Relaxed point defects in Pt2AgSe3 (P-3m1)

Each is one defect in a periodic cell, named by the atoms that it adds and removes. Nearby atoms may have rearranged, and its site needn't be the most stable one. Unless it was free, the lattice is the bulk crystal's, which may come from another functional.

One Ag vacancy (Ag11Pt24Se36), relaxed in r2SCAN+rVV10:
71
Lattice="0 0 10.3286 11.0805 6.3973 0 -11.0805 6.3973 0" pbc="T T T"
Pt -7.384 6.395 0.006
Pt 7.384 6.395 0.006
Pt -5.536 9.594 0.006
Pt -1.847 9.6 0.006
Pt 1.847 9.6 0.006
Pt 5.536 9.594 0.006
Se -1.912 1.115 1.254
Se 1.912 1.115 1.254
Se -3.684 4.184 1.254
Se 3.684 4.184 1.254
Se -5.604 7.5 1.27
Se -1.771 7.496 1.254
Se 1.771 7.496 1.254
Se 5.604 7.5 1.27
Se 0 10.589 1.27
Ag -7.387 4.265 1.821
Ag 7.387 4.265 1.821
Ag -7.382 8.527 3.35
Ag 0 8.535 3.35
Ag 7.382 8.527 3.35
Se 0 2.151 3.898
Se -5.61 5.297 3.908
Se -1.831 5.322 3.898
Se 1.831 5.322 3.898
Se 5.61 5.297 3.908
Se -3.699 8.607 3.908
Se 3.699 8.607 3.908
Se -1.911 11.685 3.908
Se 1.911 11.685 3.908
Pt -1.835 3.205 5.128
Pt 1.835 3.205 5.128
Pt 0 6.384 5.128
Pt 0 0.002 5.185
Pt -5.535 3.202 5.169
Pt 5.535 3.202 5.169
Pt -7.392 6.4 5.169
Pt -3.692 6.397 5.185
Pt 3.692 6.397 5.185
Pt 7.392 6.4 5.169
Pt -1.847 9.59 5.169
Pt 1.847 9.59 5.169
Se -1.91 1.118 6.425
Se 1.91 1.118 6.425
Se -3.68 4.184 6.425
Se 3.68 4.184 6.425
Se -1.77 7.493 6.425
Se 1.77 7.493 6.425
Se -5.632 7.517 6.457
Se 5.632 7.517 6.457
Se 0 10.556 6.457
Ag -7.387 4.265 6.976
Ag 0 4.265 6.955
Ag 7.387 4.265 6.976
Ag -3.694 2.132 8.517
Ag 3.694 2.132 8.517
Ag 0 8.531 8.517
Se 0 2.217 9.063
Se -9.162 5.297 9.067
Se -5.606 5.286 9.067
Se -1.774 5.289 9.063
Se 1.774 5.289 9.063
Se 5.606 5.286 9.067
Se 9.162 5.297 9.067
Se -3.687 8.609 9.067
Se 3.687 8.609 9.067
Pt 0 0.006 10.326
Pt -1.85 3.197 10.309
Pt 1.85 3.197 10.309
Pt -3.688 6.394 10.326
Pt 0 6.401 10.309
Pt 3.688 6.394 10.326
